Relaxed crystal structures

ScRh5 (Cmmm), relaxed in r2SCAN:
{"group": "Cmmm", "cell": {"a": 3.845, "b": 11.797, "c": 3.831}, "sites": [["Sc", "2a", 0, 0, 0], ["Rh", "2c", 0.5, 0, 0.5], ["Rh", "4i", 0, 0.3293, 0], ["Rh", "4j", 0, 0.1717, 0.5]]}

RhPb (P6/mmm), relaxed in r2SCAN:
{"group": "P6/mmm", "cell": {"a": 5.704, "c": 4.463}, "sites": [["Rh", "3f", 0.5, 0, 0], ["Pb", "1a", 0, 0, 0], ["Pb", "2d", "1/3", "2/3", 0.5]]}

RhBi (P4/nmm), relaxed in r2SCAN:
{"group": "P4/nmm", "origin": 1, "cell": {"a": 4.056, "c": 6.43}, "sites": [["Rh", "2a", 0, 0, 0], ["Bi", "2c", 0, 0.5, 0.2678]]}

Rh2InPb (Fm-3m), relaxed in r2SCAN:
{"group": "Fm-3m", "cell": {"a": 6.558}, "sites": [["Rh", "8c", 0.25, 0.25, 0.25], ["In", "4a", 0, 0, 0], ["Pb", "4b", 0.5, 0.5, 0.5]]}

RhTe (P-3m1), relaxed in PBEsol:
{"group": "P-3m1", "cell": {"a": 4.103, "c": 6.445}, "sites": [["Rh", "2d", "1/3", "2/3", 0.1284], ["Te", "2d", "1/3", "2/3", 0.7259]]}

RhBi (Cmcm), relaxed in PBEsol:
{"group": "Cmcm", "cell": {"a": 3.546, "b": 10.534, "c": 4.206}, "sites": [["Rh", "4c", 0, 0.4147, 0.25], ["Bi", "4c", 0, 0.1424, 0.25]]}

Rh2GaBi (P4/nmm), relaxed in r2SCAN:
{"group": "P4/nmm", "origin": 1, "cell": {"a": 4.087, "c": 9.515}, "sites": [["Rh", "4f", 0, 0, 0.163], ["Ga", "2c", 0, 0.5, 0.9876], ["Bi", "2c", 0, 0.5, 0.3524]]}

MgRh2Bi (P4/nmm), relaxed in PBEsol:
{"group": "P4/nmm", "origin": 1, "cell": {"a": 3.984, "c": 9.821}, "sites": [["Rh", "4f", 0, 0, 0.1878], ["Mg", "2c", 0, 0.5, 0.9933], ["Bi", "2c", 0, 0.5, 0.3722]]}

Rh3InAl2 (P4/mmm), relaxed in r2SCAN:
{"group": "P4/mmm", "cell": {"a": 2.979, "c": 9.674}, "sites": [["In", "1a", 0, 0, 0], ["Rh", "2h", 0.5, 0.5, 0.1939], ["Al", "2g", 0, 0, 0.3433], ["Rh", "1d", 0.5, 0.5, 0.5]]}

Rh3Al2Sn (P4/mmm), relaxed in r2SCAN:
{"group": "P4/mmm", "cell": {"a": 2.975, "c": 9.796}, "sites": [["Sn", "1a", 0, 0, 0], ["Rh", "2h", 0.5, 0.5, 0.1918], ["Al", "2g", 0, 0, 0.3459], ["Rh", "1d", 0.5, 0.5, 0.5]]}

Rh3TlAl2 (P4/mmm), relaxed in PBEsol:
{"group": "P4/mmm", "cell": {"a": 2.972, "c": 9.902}, "sites": [["Tl", "1a", 0, 0, 0], ["Rh", "2h", 0.5, 0.5, 0.2027], ["Al", "2g", 0, 0, 0.347], ["Rh", "1d", 0.5, 0.5, 0.5]]}

Rh4Ga3Sn (P4/mmm), relaxed in r2SCAN:
{"group": "P4/mmm", "cell": {"a": 2.996, "c": 12.828}, "sites": [["Sn", "1a", 0, 0, 0], ["Rh", "2h", 0.5, 0.5, 0.1462], ["Ga", "2g", 0, 0, 0.2628], ["Rh", "2h", 0.5, 0.5, 0.3831], ["Ga", "1b", 0, 0, 0.5]]}

Rh4Ga3Sn (P4/mmm), relaxed in PBEsol:
{"group": "P4/mmm", "cell": {"a": 2.989, "c": 12.765}, "sites": [["Sn", "1a", 0, 0, 0], ["Rh", "2h", 0.5, 0.5, 0.1457], ["Ga", "2g", 0, 0, 0.2625], ["Rh", "2h", 0.5, 0.5, 0.3829], ["Ga", "1b", 0, 0, 0.5]]}

Rh3Ga2Sn (P4/mmm), relaxed in r2SCAN:
{"group": "P4/mmm", "cell": {"a": 2.995, "c": 9.823}, "sites": [["Sn", "1a", 0, 0, 0], ["Rh", "2h", 0.5, 0.5, 0.1904], ["Ga", "2g", 0, 0, 0.3444], ["Rh", "1d", 0.5, 0.5, 0.5]]}

Rh6InAl4Sn (Pmmm), relaxed in r2SCAN:
{"group": "Pmmm", "cell": {"a": 5.938, "b": 2.967, "c": 9.773}, "sites": [["In", "1a", 0, 0, 0], ["Sn", "1b", 0.5, 0, 0], ["Rh", "4x", 0.2542, 0.5, 0.1924], ["Al", "2q", 0, 0, 0.3429], ["Al", "2s", 0.5, 0, 0.3467], ["Rh", "2l", 0.2485, 0.5, 0.5]]}

Rh6InAl4Sn (P4/mmm), relaxed in r2SCAN:
{"group": "P4/mmm", "cell": {"a": 4.195, "c": 9.781}, "sites": [["In", "1a", 0, 0, 0], ["Sn", "1c", 0.5, 0.5, 0], ["Rh", "4i", 0, 0.5, 0.1925], ["Al", "2g", 0, 0, 0.3443], ["Al", "2h", 0.5, 0.5, 0.3455], ["Rh", "2e", 0, 0.5, 0.5]]}

Rh6InAl4Sn (Amm2), relaxed in r2SCAN:
{"group": "Amm2", "cell": {"a": 5.859, "b": 3.005, "c": 20.097}, "sites": [["Rh", "4c", 0.2492, 0, 0], ["Rh", "4c", 0.2528, 0, 0.1477], ["Rh", "4c", 0.2536, 0, 0.852], ["Al", "2a", 0, 0, 0.5766], ["Al", "2a", 0, 0, 0.4231], ["Al", "2b", 0.5, 0, 0.5762], ["Al", "2b", 0.5, 0, 0.4252], ["In", "2a", 0, 0, 0.7378], ["Sn", "2b", 0.5, 0, 0.262]]}

Rh6InAl4Sn (Immm), relaxed in r2SCAN:
{"group": "Immm", "cell": {"a": 5.902, "b": 3.001, "c": 39.405}, "sites": [["In", "2a", 0, 0, 0], ["In", "2b", 0, 0.5, 0.5], ["Rh", "8m", 0.2501, 0, 0.5477], ["Rh", "8m", 0.2497, 0, 0.6231], ["Rh", "8m", 0.2512, 0, 0.6987], ["Al", "4i", 0, 0, 0.0844], ["Al", "4j", 0.5, 0, 0.0844], ["Al", "4i", 0, 0, 0.1611], ["Al", "4j", 0.5, 0, 0.1617], ["Sn", "4i", 0, 0, 0.2435]]}
